Relaxed surfaces of SbTiVO6 (P-421m)

Miller indices refer to the conventional cell with roughly a = 4.6 Å, c = 9.1 Å. A slab's termination, or an adsorbate's site, needn't be the most stable one. Unless it was free, the lattice is the bulk crystal's, which may come from another functional.

A (110) slab with OH added as an adsorbate (1 H, 73 O, 12 Sb, 12 Ti and 12 V atoms, net moment 1 μB), relaxed in r2SCAN+U with the first 36 atoms held:
110
Lattice="6.543 0 0 0 18.2783 0 0 0 23.8239" pbc="T T F"
O 4.886 2.301 6.223
O 4.922 5.267 6.21
O 4.914 8.354 6.177
O 4.92 11.44 6.223
O 4.886 14.406 6.21
O 4.896 17.493 6.177
Ti 4.866 0.763 7.21
Sb 1.591 2.256 7.175
V 4.917 3.836 7.224
Ti 4.946 9.902 7.211
Sb 1.68 11.395 7.175
V 4.893 12.975 7.225
O 2.894 0.536 7.292
O 0.33 0.577 7.319
O 2.898 4.063 7.294
O 0.423 6.818 7.291
O 2.892 6.856 7.338
O 0.374 9.672 7.289
O 2.937 9.718 7.322
O 0.372 13.209 7.286
O 0.374 15.998 7.342
O 2.842 15.956 7.285
O 0.325 3.944 7.373
Sb 4.918 6.856 7.411
O 2.944 13.078 7.383
Sb 4.89 15.994 7.41
V 1.634 5.278 7.58
Ti 1.662 8.342 7.59
V 1.632 14.419 7.58
Ti 1.604 17.482 7.59
O 4.864 2.304 8.663
O 4.915 5.367 8.713
O 4.932 8.357 8.731
O 4.964 11.444 8.664
O 4.897 14.507 8.714
O 4.869 17.495 8.73
O 1.63 2.189 9.293
O 1.627 11.354 9.263
O 1.624 5.358 9.407
O 1.635 8.406 9.428
O 1.636 14.522 9.423
O 1.628 17.553 9.412
V 1.624 3.745 10.64
O 3.618 9.919 10.647
Ti 1.645 10.088 10.643
V 1.646 12.898 10.618
O 3.591 12.929 10.646
O 3.606 0.775 10.683
O 6.174 0.778 10.678
Sb 4.887 2.329 10.655
O 3.578 3.814 10.652
O 6.214 3.797 10.663
V 4.907 5.337 10.66
Sb 1.643 6.855 10.667
O 3.598 6.937 10.664
O 6.23 6.932 10.674
Ti 4.916 8.344 10.654
O 6.218 9.914 10.671
Sb 4.924 11.464 10.655
O 6.239 12.946 10.663
V 4.9 14.48 10.651
O 3.58 16.044 10.664
Sb 1.619 16.065 10.699
O 6.204 16.051 10.671
Ti 4.885 17.501 10.657
Ti 1.62 0.912 10.758
O 1.636 5.351 11.913
O 1.647 8.408 11.909
O 1.65 14.454 11.906
O 1.621 17.557 11.941
O 1.645 11.365 12.033
O 1.64 2.251 12.058
O 4.9 5.38 12.611
O 4.908 8.381 12.606
O 4.883 14.477 12.6
O 4.87 17.474 12.584
O 4.875 2.337 12.66
O 4.908 11.443 12.653
Ti 1.641 8.301 13.733
V 1.627 14.425 13.659
V 1.632 5.238 13.751
O 0.312 0.628 13.882
Sb 4.91 6.861 13.915
O 0.4 15.88 13.896
Sb 4.896 15.985 13.88
O 2.93 0.586 13.989
O 0.338 4.028 14.01
O 2.921 4.052 14.047
O 0.4 6.866 14.004
O 2.878 6.869 14.003
O 0.362 9.724 14.029
O 2.911 9.725 14.035
O 0.37 13.232 13.965
O 2.897 13.231 13.979
O 2.849 15.901 13.98
Ti 4.906 0.785 14.071
Sb 1.616 2.209 14.141
V 4.904 3.843 14.103
Ti 4.911 9.9 14.097
Sb 1.636 11.345 14.1
V 4.897 12.99 14.099
Ti 1.619 17.472 14.134
O 4.915 2.311 15.09
O 4.915 5.295 15.116
O 4.911 8.38 15.14
O 4.906 11.481 15.08
O 4.912 14.418 15.108
O 4.957 17.474 15.117
O 1.381 17.475 15.923
H 0.475 17.454 16.263

A (110) slab with OH added as an adsorbate (1 H, 73 O, 12 Sb, 12 Ti and 12 V atoms, net moment 1 μB), relaxed in r2SCAN+U with the first 36 atoms held:
110
Lattice="6.543 0 0 0 18.2783 0 0 0 23.8239" pbc="T T F"
O 4.886 2.301 6.223
O 4.922 5.267 6.21
O 4.914 8.354 6.177
O 4.92 11.44 6.223
O 4.886 14.406 6.21
O 4.896 17.493 6.177
Ti 4.866 0.763 7.21
Sb 1.591 2.256 7.175
V 4.917 3.836 7.224
Ti 4.946 9.902 7.211
Sb 1.68 11.395 7.175
V 4.893 12.975 7.225
O 2.894 0.536 7.292
O 0.33 0.577 7.319
O 2.898 4.063 7.294
O 0.423 6.818 7.291
O 2.892 6.856 7.338
O 0.374 9.672 7.289
O 2.937 9.718 7.322
O 0.372 13.209 7.286
O 0.374 15.998 7.342
O 2.842 15.956 7.285
O 0.325 3.944 7.373
Sb 4.918 6.856 7.411
O 2.944 13.078 7.383
Sb 4.89 15.994 7.41
V 1.634 5.278 7.58
Ti 1.662 8.342 7.59
V 1.632 14.419 7.58
Ti 1.604 17.482 7.59
O 4.864 2.304 8.663
O 4.915 5.367 8.713
O 4.932 8.357 8.731
O 4.964 11.444 8.664
O 4.897 14.507 8.714
O 4.869 17.495 8.73
O 1.63 2.192 9.276
O 1.632 11.355 9.273
O 1.624 5.354 9.413
O 1.639 8.418 9.421
O 1.637 14.527 9.419
O 1.626 17.54 9.416
V 1.625 3.724 10.608
Sb 1.646 6.876 10.64
V 1.657 12.914 10.641
O 3.601 12.922 10.649
O 3.601 0.78 10.672
O 6.177 0.781 10.674
Ti 1.619 0.88 10.738
Sb 4.886 2.323 10.651
O 3.575 3.813 10.65
O 6.219 3.795 10.662
V 4.908 5.334 10.659
O 3.594 6.919 10.664
O 6.239 6.915 10.673
Ti 4.92 8.358 10.66
O 3.629 9.913 10.66
O 6.219 9.901 10.671
Ti 1.65 10.113 10.667
Sb 4.936 11.466 10.661
O 6.245 12.948 10.66
V 4.902 14.477 10.653
Sb 1.615 16.048 10.723
O 3.581 16.056 10.665
O 6.196 16.069 10.677
Ti 4.879 17.486 10.651
O 1.638 5.341 11.92
O 1.65 8.397 11.903
O 1.664 14.469 11.904
O 1.629 17.575 11.938
O 1.643 2.252 12.029
O 1.639 11.358 12.051
O 4.866 2.339 12.649
O 4.902 5.366 12.62
O 4.909 8.336 12.596
O 4.879 14.477 12.599
O 4.844 17.511 12.594
O 4.95 11.426 12.663
V 1.631 5.297 13.685
Ti 1.647 8.368 13.735
V 1.631 14.421 13.712
O 0.356 15.947 13.843
O 0.307 0.658 13.883
Sb 4.908 6.853 13.927
O 2.945 13.072 13.944
Sb 4.891 15.985 13.871
O 2.912 0.605 14.009
Ti 4.894 0.765 14.046
O 0.364 4.14 13.98
O 2.893 4.144 13.997
O 0.432 6.814 14.025
O 2.846 6.814 14.03
O 0.359 9.665 14.023
O 2.933 9.706 14.007
O 0.371 13.178 14.017
O 2.864 15.927 14.013
Sb 1.625 2.173 14.073
V 4.902 3.854 14.113
Ti 4.928 9.909 14.113
V 4.894 12.976 14.104
Ti 1.59 17.424 14.148
Sb 1.67 11.424 14.16
O 4.908 2.359 15.068
O 4.906 5.3 15.137
O 4.904 8.35 15.149
O 4.918 11.438 15.105
O 4.905 14.412 15.103
O 4.964 17.502 15.107
O 1.327 17.477 15.931
H 0.409 17.473 16.24

A (110) slab with OH added as an adsorbate (1 H, 73 O, 12 Sb, 12 Ti and 12 V atoms, net moment 1 μB), relaxed in r2SCAN+U with the first 36 atoms held:
110
Lattice="6.543 0 0 0 18.2783 0 0 0 23.8239" pbc="T T F"
O 4.886 2.301 6.223
O 4.922 5.267 6.21
O 4.914 8.354 6.177
O 4.92 11.44 6.223
O 4.886 14.406 6.21
O 4.896 17.493 6.177
Ti 4.866 0.763 7.21
Sb 1.591 2.256 7.175
V 4.917 3.836 7.224
Ti 4.946 9.902 7.211
Sb 1.68 11.395 7.175
V 4.893 12.975 7.225
O 2.894 0.536 7.292
O 0.33 0.577 7.319
O 2.898 4.063 7.294
O 0.423 6.818 7.291
O 2.892 6.856 7.338
O 0.374 9.672 7.289
O 2.937 9.718 7.322
O 0.372 13.209 7.286
O 0.374 15.998 7.342
O 2.842 15.956 7.285
O 0.325 3.944 7.373
Sb 4.918 6.856 7.411
O 2.944 13.078 7.383
Sb 4.89 15.994 7.41
V 1.634 5.278 7.58
Ti 1.662 8.342 7.59
V 1.632 14.419 7.58
Ti 1.604 17.482 7.59
O 4.864 2.304 8.663
O 4.915 5.367 8.713
O 4.932 8.357 8.731
O 4.964 11.444 8.664
O 4.897 14.507 8.714
O 4.869 17.495 8.73
O 1.629 2.193 9.276
O 1.632 11.355 9.273
O 1.623 5.354 9.413
O 1.639 8.418 9.421
O 1.637 14.528 9.419
O 1.625 17.539 9.416
V 1.624 3.724 10.61
Sb 1.646 6.876 10.639
V 1.657 12.915 10.64
O 3.601 12.922 10.65
Ti 4.877 17.487 10.648
O 3.6 0.778 10.666
O 6.178 0.779 10.668
Ti 1.618 0.879 10.738
Sb 4.886 2.322 10.651
O 3.575 3.812 10.653
O 6.217 3.796 10.664
V 4.908 5.335 10.66
O 3.594 6.92 10.663
O 6.239 6.916 10.674
Ti 4.92 8.357 10.661
O 3.629 9.915 10.662
O 6.219 9.902 10.673
Ti 1.65 10.114 10.667
Sb 4.936 11.467 10.66
O 6.244 12.949 10.66
V 4.902 14.478 10.651
Sb 1.614 16.048 10.725
O 3.581 16.057 10.668
O 6.195 16.07 10.68
O 1.639 5.342 11.92
O 1.651 8.398 11.902
O 1.66 14.469 11.904
O 1.629 17.576 11.942
O 1.638 2.251 12.031
O 1.638 11.36 12.05
O 4.87 2.321 12.647
O 4.901 5.37 12.62
O 4.906 8.336 12.599
O 4.878 14.479 12.598
O 4.845 17.516 12.595
O 4.951 11.432 12.662
V 1.632 5.301 13.686
Ti 1.645 8.369 13.733
V 1.632 14.415 13.715
O 0.307 0.652 13.904
Sb 4.909 6.853 13.933
O 2.943 13.069 13.946
O 0.357 15.954 13.855
Sb 4.892 15.985 13.869
O 2.913 0.614 14.005
Ti 4.892 0.764 14.039
O 0.364 4.147 13.982
O 2.893 4.147 14
O 0.432 6.82 14.022
O 2.844 6.818 14.029
O 0.359 9.669 14.019
O 2.93 9.712 14.009
O 0.373 13.183 14.018
O 2.867 15.923 14.007
Sb 1.62 2.173 14.075
V 4.898 3.855 14.118
Ti 4.929 9.911 14.113
V 4.893 12.976 14.097
Sb 1.672 11.42 14.156
Ti 1.6 17.419 14.151
O 4.905 2.369 15.066
O 4.908 5.306 15.144
O 4.919 11.437 15.105
O 4.903 14.411 15.098
O 4.944 17.499 15.103
O 4.904 8.357 15.15
O 1.376 17.475 15.939
H 0.476 17.449 16.291

A (110) slab (72 O, 12 Sb, 12 Ti and 12 V atoms), relaxed in r2SCAN+U with the first 36 atoms held:
108
Lattice="6.543 0 0 0 18.2783 0 0 0 23.8239" pbc="T T F"
O 4.886 2.301 6.223
O 4.922 5.267 6.21
O 4.914 8.354 6.177
O 4.92 11.44 6.223
O 4.886 14.406 6.21
O 4.896 17.493 6.177
Ti 4.866 0.763 7.21
Sb 1.591 2.256 7.175
V 4.917 3.836 7.224
Ti 4.946 9.902 7.211
Sb 1.68 11.395 7.175
V 4.893 12.975 7.225
O 2.894 0.536 7.292
O 0.33 0.577 7.319
O 2.898 4.063 7.294
O 0.423 6.818 7.291
O 2.892 6.856 7.338
O 0.374 9.672 7.289
O 2.937 9.718 7.322
O 0.372 13.209 7.286
O 0.374 15.998 7.342
O 2.842 15.956 7.285
O 0.325 3.944 7.373
Sb 4.918 6.856 7.411
O 2.944 13.078 7.383
Sb 4.89 15.994 7.41
V 1.634 5.278 7.58
Ti 1.662 8.342 7.59
V 1.632 14.419 7.58
Ti 1.604 17.482 7.59
O 4.864 2.304 8.663
O 4.915 5.367 8.713
O 4.932 8.357 8.731
O 4.964 11.444 8.664
O 4.897 14.507 8.714
O 4.869 17.495 8.73
O 1.63 2.219 9.275
O 1.635 11.358 9.275
O 1.625 5.352 9.411
O 1.643 8.408 9.423
O 1.641 14.492 9.412
O 1.624 17.547 9.423
O 3.588 0.773 10.662
O 6.181 0.779 10.665
Ti 1.617 0.963 10.662
Sb 4.878 2.326 10.663
V 1.613 3.762 10.663
O 3.569 3.813 10.662
O 6.21 3.79 10.666
V 4.908 5.34 10.663
Sb 1.651 6.865 10.663
O 3.603 6.931 10.665
O 6.237 6.921 10.663
Ti 4.927 8.351 10.664
O 3.629 9.92 10.664
O 6.222 9.91 10.664
Ti 1.65 10.103 10.664
Sb 4.935 11.465 10.664
V 1.654 12.901 10.664
O 3.601 12.928 10.663
O 6.242 12.953 10.665
V 4.902 14.479 10.664
Sb 1.614 16.004 10.664
O 3.571 16.06 10.664
O 6.205 16.071 10.663
Ti 4.882 17.489 10.663
O 1.625 5.353 11.915
O 1.644 8.407 11.905
O 1.641 14.492 11.916
O 1.622 17.546 11.905
O 1.631 2.219 12.052
O 1.636 11.357 12.052
O 4.917 5.367 12.614
O 4.939 8.355 12.597
O 4.895 14.508 12.614
O 4.871 17.496 12.598
O 4.849 2.304 12.664
O 4.961 11.442 12.664
V 1.636 5.278 13.746
Ti 1.665 8.342 13.738
V 1.632 14.418 13.748
Ti 1.599 17.482 13.737
Sb 4.921 6.855 13.918
O 2.945 13.079 13.946
Sb 4.888 15.995 13.918
O 2.891 0.53 14.036
O 0.327 0.581 14.01
O 0.323 3.938 13.95
O 2.897 4.07 14.034
O 0.426 6.817 14.04
O 2.894 6.856 13.987
O 0.375 9.672 14.036
O 2.939 9.717 14.009
O 0.372 13.207 14.041
O 0.372 15.996 13.988
O 2.84 15.958 14.041
Ti 4.861 0.763 14.117
Sb 1.588 2.256 14.15
V 4.917 3.835 14.102
Ti 4.949 9.902 14.117
V 4.893 12.975 14.104
Sb 1.682 11.394 14.153
O 4.881 2.3 15.104
O 4.924 5.266 15.118
O 4.922 11.441 15.104
O 4.885 14.406 15.117
O 4.916 8.353 15.15
O 4.895 17.493 15.151

A (110) slab with O added as an adsorbate (73 O, 12 Sb, 12 Ti and 12 V atoms, net moment 2 μB), relaxed in r2SCAN+U with the first 36 atoms held:
109
Lattice="6.543 0 0 0 18.2783 0 0 0 23.8239" pbc="T T F"
O 4.886 2.301 6.223
O 4.922 5.267 6.21
O 4.914 8.354 6.177
O 4.92 11.44 6.223
O 4.886 14.406 6.21
O 4.896 17.493 6.177
Ti 4.866 0.763 7.21
Sb 1.591 2.256 7.175
V 4.917 3.836 7.224
Ti 4.946 9.902 7.211
Sb 1.68 11.395 7.175
V 4.893 12.975 7.225
O 2.894 0.536 7.292
O 0.33 0.577 7.319
O 2.898 4.063 7.294
O 0.423 6.818 7.291
O 2.892 6.856 7.338
O 0.374 9.672 7.289
O 2.937 9.718 7.322
O 0.372 13.209 7.286
O 0.374 15.998 7.342
O 2.842 15.956 7.285
O 0.325 3.944 7.373
Sb 4.918 6.856 7.411
O 2.944 13.078 7.383
Sb 4.89 15.994 7.41
V 1.634 5.278 7.58
Ti 1.662 8.342 7.59
V 1.632 14.419 7.58
Ti 1.604 17.482 7.59
O 4.864 2.304 8.663
O 4.915 5.367 8.713
O 4.932 8.357 8.731
O 4.964 11.444 8.664
O 4.897 14.507 8.714
O 4.869 17.495 8.73
O 1.631 2.22 9.286
O 1.634 11.359 9.274
O 1.626 5.349 9.408
O 1.641 8.406 9.421
O 1.64 14.505 9.414
O 1.628 17.539 9.419
Sb 4.887 2.326 10.625
O 3.602 12.926 10.647
O 6.244 12.951 10.649
V 4.905 14.468 10.637
O 3.609 0.77 10.683
O 6.17 0.771 10.679
Ti 1.618 0.989 10.718
V 1.621 3.757 10.683
O 3.581 3.805 10.674
O 6.209 3.791 10.676
V 4.908 5.343 10.676
Sb 1.648 6.863 10.662
O 3.605 6.932 10.665
O 6.23 6.927 10.672
Ti 4.922 8.352 10.666
O 3.629 9.926 10.662
O 6.22 9.912 10.669
Ti 1.651 10.108 10.67
Sb 4.937 11.464 10.661
V 1.657 12.906 10.661
Sb 1.615 16.019 10.672
O 3.578 16.064 10.682
O 6.199 16.079 10.686
Ti 4.877 17.491 10.655
O 1.635 5.361 11.909
O 1.651 8.412 11.899
O 1.644 14.5 11.916
O 1.627 17.561 11.914
O 1.635 11.366 12.049
O 1.627 2.206 12.065
O 4.877 2.306 12.64
O 4.914 8.379 12.604
O 4.898 14.445 12.578
O 4.904 5.385 12.651
O 4.961 11.458 12.667
O 4.86 17.485 12.675
Ti 1.649 8.362 13.734
V 1.632 5.357 13.756
V 1.633 14.434 13.752
Sb 4.891 15.907 13.849
Ti 1.598 17.544 13.761
Ti 4.876 0.953 13.938
Sb 4.912 6.898 13.94
O 2.945 13.079 13.94
O 0.326 3.898 14.021
O 2.913 3.911 14.046
O 0.387 6.895 14.047
O 2.9 6.903 14.047
O 0.368 9.705 14.021
O 2.932 9.743 14.007
O 0.373 13.215 14.041
O 0.364 16.001 13.991
O 0.27 0.52 14.052
O 2.956 0.501 14.081
V 4.899 3.919 14.145
Ti 4.936 9.91 14.123
V 4.89 12.941 14.095
O 2.854 15.955 14.054
Sb 1.677 11.409 14.167
Sb 1.616 2.395 14.402
O 4.891 2.308 15.098
O 4.914 11.444 15.121
O 4.887 14.39 15.108
O 4.906 5.315 15.171
O 4.911 8.396 15.177
O 4.884 17.43 15.32
O 5.624 17.271 16.385

A (110) slab with O added as an adsorbate (73 O, 12 Sb, 12 Ti and 12 V atoms, net moment 2 μB), relaxed in r2SCAN+U with the first 36 atoms held:
109
Lattice="6.543 0 0 0 18.2783 0 0 0 23.8239" pbc="T T F"
O 4.886 2.301 6.223
O 4.922 5.267 6.21
O 4.914 8.354 6.177
O 4.92 11.44 6.223
O 4.886 14.406 6.21
O 4.896 17.493 6.177
Ti 4.866 0.763 7.21
Sb 1.591 2.256 7.175
V 4.917 3.836 7.224
Ti 4.946 9.902 7.211
Sb 1.68 11.395 7.175
V 4.893 12.975 7.225
O 2.894 0.536 7.292
O 0.33 0.577 7.319
O 2.898 4.063 7.294
O 0.423 6.818 7.291
O 2.892 6.856 7.338
O 0.374 9.672 7.289
O 2.937 9.718 7.322
O 0.372 13.209 7.286
O 0.374 15.998 7.342
O 2.842 15.956 7.285
O 0.325 3.944 7.373
Sb 4.918 6.856 7.411
O 2.944 13.078 7.383
Sb 4.89 15.994 7.41
V 1.634 5.278 7.58
Ti 1.662 8.342 7.59
V 1.632 14.419 7.58
Ti 1.604 17.482 7.59
O 4.864 2.304 8.663
O 4.915 5.367 8.713
O 4.932 8.357 8.731
O 4.964 11.444 8.664
O 4.897 14.507 8.714
O 4.869 17.495 8.73
O 1.636 2.188 9.258
O 1.631 11.357 9.274
O 1.627 5.387 9.406
O 1.637 8.401 9.441
O 1.642 14.511 9.433
O 1.635 17.552 9.415
O 6.176 0.791 10.649
Sb 4.892 2.351 10.634
V 1.625 3.776 10.604
O 3.58 3.832 10.615
O 6.217 3.821 10.614
Ti 1.644 10.081 10.634
V 1.646 12.909 10.645
O 6.214 16.047 10.64
O 3.617 0.788 10.667
Ti 1.625 0.927 10.71
V 4.908 5.34 10.662
Sb 1.644 6.848 10.702
O 3.597 6.937 10.684
O 6.231 6.931 10.69
Ti 4.919 8.341 10.664
O 3.617 9.916 10.659
O 6.219 9.911 10.678
Sb 4.923 11.467 10.663
O 3.592 12.938 10.672
O 6.24 12.95 10.676
V 4.906 14.492 10.661
O 3.581 16.04 10.652
Sb 1.625 16.058 10.701
Ti 4.892 17.511 10.653
O 1.631 2.327 11.932
O 1.634 5.327 11.948
O 1.643 8.398 11.943
O 1.625 17.541 11.948
O 1.643 11.364 12.038
O 1.629 14.488 11.96
O 4.906 17.416 12.549
O 4.9 2.443 12.626
O 4.904 5.341 12.622
O 4.912 8.358 12.623
O 4.91 14.504 12.637
O 4.916 11.437 12.66
O 0.26 0.767 13.489
O 3.003 0.766 13.488
V 1.633 14.485 13.722
V 1.635 5.198 13.81
Ti 1.636 8.27 13.765
Sb 4.906 6.815 13.93
Sb 4.906 16.011 13.926
Ti 4.902 0.806 13.975
Sb 1.632 2.129 13.98
O 0.396 6.825 14.049
O 2.878 6.827 14.049
O 0.375 13.301 14.023
O 2.896 13.303 14.016
O 0.403 3.698 14.148
V 4.904 3.733 14.113
O 0.371 9.709 14.058
O 2.908 9.707 14.056
Ti 4.908 9.88 14.104
Sb 1.637 11.333 14.082
V 4.903 13.017 14.129
O 0.426 15.996 14.078
O 2.837 15.996 14.07
Ti 1.631 17.629 14.061
O 2.864 3.699 14.155
O 4.904 2.206 15.104
O 4.908 5.21 15.098
O 4.91 8.356 15.142
O 4.902 11.488 15.072
O 4.901 14.448 15.15
O 4.903 17.565 15.072
O 1.631 0.548 15.417

A (110) slab with O added as an adsorbate (73 O, 12 Sb, 12 Ti and 12 V atoms), relaxed in r2SCAN+U with the first 36 atoms held:
109
Lattice="6.543 0 0 0 18.2783 0 0 0 23.8239" pbc="T T F"
O 4.886 2.301 6.223
O 4.922 5.267 6.21
O 4.914 8.354 6.177
O 4.92 11.44 6.223
O 4.886 14.406 6.21
O 4.896 17.493 6.177
Ti 4.866 0.763 7.21
Sb 1.591 2.256 7.175
V 4.917 3.836 7.224
Ti 4.946 9.902 7.211
Sb 1.68 11.395 7.175
V 4.893 12.975 7.225
O 2.894 0.536 7.292
O 0.33 0.577 7.319
O 2.898 4.063 7.294
O 0.423 6.818 7.291
O 2.892 6.856 7.338
O 0.374 9.672 7.289
O 2.937 9.718 7.322
O 0.372 13.209 7.286
O 0.374 15.998 7.342
O 2.842 15.956 7.285
O 0.325 3.944 7.373
Sb 4.918 6.856 7.411
O 2.944 13.078 7.383
Sb 4.89 15.994 7.41
V 1.634 5.278 7.58
Ti 1.662 8.342 7.59
V 1.632 14.419 7.58
Ti 1.604 17.482 7.59
O 4.864 2.304 8.663
O 4.915 5.367 8.713
O 4.932 8.357 8.731
O 4.964 11.444 8.664
O 4.897 14.507 8.714
O 4.869 17.495 8.73
O 1.634 2.193 9.25
O 1.634 11.351 9.276
O 1.623 5.369 9.403
O 1.641 8.383 9.432
O 1.642 14.513 9.421
O 1.63 17.539 9.416
O 6.178 0.794 10.639
Sb 4.89 2.317 10.621
V 1.624 3.782 10.596
O 3.616 3.865 10.586
O 6.179 3.852 10.585
O 3.62 6.879 10.632
O 6.212 6.877 10.644
O 3.581 16.044 10.638
O 6.204 16.06 10.641
O 3.605 0.796 10.652
Ti 1.622 0.908 10.707
V 4.908 5.31 10.662
Sb 1.646 6.846 10.697
Ti 4.919 8.368 10.666
O 3.631 9.91 10.658
O 6.22 9.894 10.665
Ti 1.65 10.097 10.656
Sb 4.939 11.472 10.665
V 1.66 12.918 10.661
O 3.604 12.927 10.664
O 6.247 12.954 10.667
V 4.906 14.484 10.663
Sb 1.619 16.032 10.718
Ti 4.883 17.471 10.653
O 1.622 2.353 11.899
O 1.636 5.317 11.934
O 1.652 8.393 11.91
O 1.649 14.492 11.938
O 1.629 17.549 11.933
O 1.635 11.354 12.039
O 4.906 5.383 12.492
O 4.865 17.436 12.549
O 4.889 2.46 12.592
O 4.904 8.319 12.583
O 4.897 14.509 12.628
O 4.966 11.429 12.66
O 0.236 0.779 13.452
O 2.992 0.784 13.468
V 1.632 5.204 13.8
Ti 1.643 8.318 13.754
V 1.629 14.481 13.773
Sb 4.908 6.837 13.927
O 2.94 13.085 13.945
Sb 4.889 16.006 13.922
Ti 4.884 0.768 13.966
Sb 1.615 2.12 13.978
O 0.391 6.803 14.005
O 2.889 6.803 14.01
O 0.361 9.636 14.022
O 2.927 9.711 14.008
O 0.373 16.068 14.036
Ti 1.602 17.609 14.035
O 0.388 3.691 14.12
O 2.855 3.692 14.13
V 4.895 3.689 14.08
Ti 4.936 9.901 14.117
Sb 1.689 11.414 14.128
V 4.889 12.997 14.114
O 0.376 13.272 14.069
O 2.838 16.011 14.087
O 4.905 5.198 15.012
O 4.894 2.208 15.083
O 4.899 8.346 15.146
O 4.921 11.443 15.095
O 4.871 14.424 15.131
O 4.876 17.573 15.074
O 1.6 0.556 15.391

A (110) slab with O added as an adsorbate (73 O, 12 Sb, 12 Ti and 12 V atoms, net moment 2 μB), relaxed in r2SCAN+U with the first 36 atoms held:
109
Lattice="6.543 0 0 0 18.2783 0 0 0 23.8239" pbc="T T F"
O 4.886 2.301 6.223
O 4.922 5.267 6.21
O 4.914 8.354 6.177
O 4.92 11.44 6.223
O 4.886 14.406 6.21
O 4.896 17.493 6.177
Ti 4.866 0.763 7.21
Sb 1.591 2.256 7.175
V 4.917 3.836 7.224
Ti 4.946 9.902 7.211
Sb 1.68 11.395 7.175
V 4.893 12.975 7.225
O 2.894 0.536 7.292
O 0.33 0.577 7.319
O 2.898 4.063 7.294
O 0.423 6.818 7.291
O 2.892 6.856 7.338
O 0.374 9.672 7.289
O 2.937 9.718 7.322
O 0.372 13.209 7.286
O 0.374 15.998 7.342
O 2.842 15.956 7.285
O 0.325 3.944 7.373
Sb 4.918 6.856 7.411
O 2.944 13.078 7.383
Sb 4.89 15.994 7.41
V 1.634 5.278 7.58
Ti 1.662 8.342 7.59
V 1.632 14.419 7.58
Ti 1.604 17.482 7.59
O 4.864 2.304 8.663
O 4.915 5.367 8.713
O 4.932 8.357 8.731
O 4.964 11.444 8.664
O 4.897 14.507 8.714
O 4.869 17.495 8.73
O 1.639 2.24 9.259
O 1.632 11.344 9.275
O 1.616 5.342 9.409
O 1.639 8.383 9.429
O 1.64 14.512 9.419
O 1.632 17.519 9.41
V 1.63 3.672 10.541
Sb 4.895 2.319 10.646
O 3.541 3.825 10.587
O 6.255 3.818 10.588
Ti 4.883 17.487 10.647
O 3.61 0.783 10.668
O 6.178 0.779 10.655
V 4.911 5.341 10.652
Sb 1.645 6.837 10.673
O 3.597 6.899 10.661
O 6.234 6.897 10.671
Ti 4.918 8.357 10.667
O 3.628 9.904 10.657
O 6.217 9.892 10.669
Ti 1.648 10.089 10.655
Sb 4.934 11.464 10.663
V 1.654 12.908 10.651
O 3.6 12.922 10.661
O 6.243 12.945 10.666
V 4.904 14.48 10.663
Sb 1.619 16.034 10.713
O 3.583 16.055 10.674
O 6.202 16.069 10.674
Ti 1.622 0.868 10.821
O 1.622 2.335 11.801
O 1.638 5.256 11.903
O 1.651 8.372 11.909
O 1.642 14.472 11.916
O 1.638 11.337 12.044
O 1.63 17.552 11.967
O 4.892 2.406 12.608
O 4.906 5.349 12.594
O 4.907 8.319 12.591
O 4.894 14.501 12.614
O 4.871 17.513 12.585
O 4.946 11.42 12.66
V 1.635 5.145 13.706
Ti 1.645 8.298 13.743
V 1.633 14.385 13.736
O 0.312 0.789 13.866
O 2.92 0.804 13.873
Sb 4.911 6.826 13.925
Sb 4.891 16.005 13.902
Ti 4.884 0.802 13.997
O 0.359 4.088 14.031
O 2.909 4.094 14.049
O 0.433 6.768 13.996
O 2.851 6.768 14.002
O 0.363 9.634 14.02
O 2.928 9.676 14.012
O 2.938 13.061 13.957
O 0.364 13.173 14.023
O 2.862 15.923 14.024
O 0.361 15.967 13.974
V 4.905 3.835 14.111
Ti 4.929 9.889 14.115
Sb 1.668 11.363 14.136
V 4.895 12.977 14.105
Ti 1.612 17.414 14.084
Sb 1.609 1.685 15.083
O 4.904 2.355 15.08
O 4.914 5.289 15.138
O 4.907 8.333 15.143
O 4.918 11.423 15.097
O 4.891 14.405 15.109
O 4.882 17.555 15.074
O 1.612 18.038 15.758
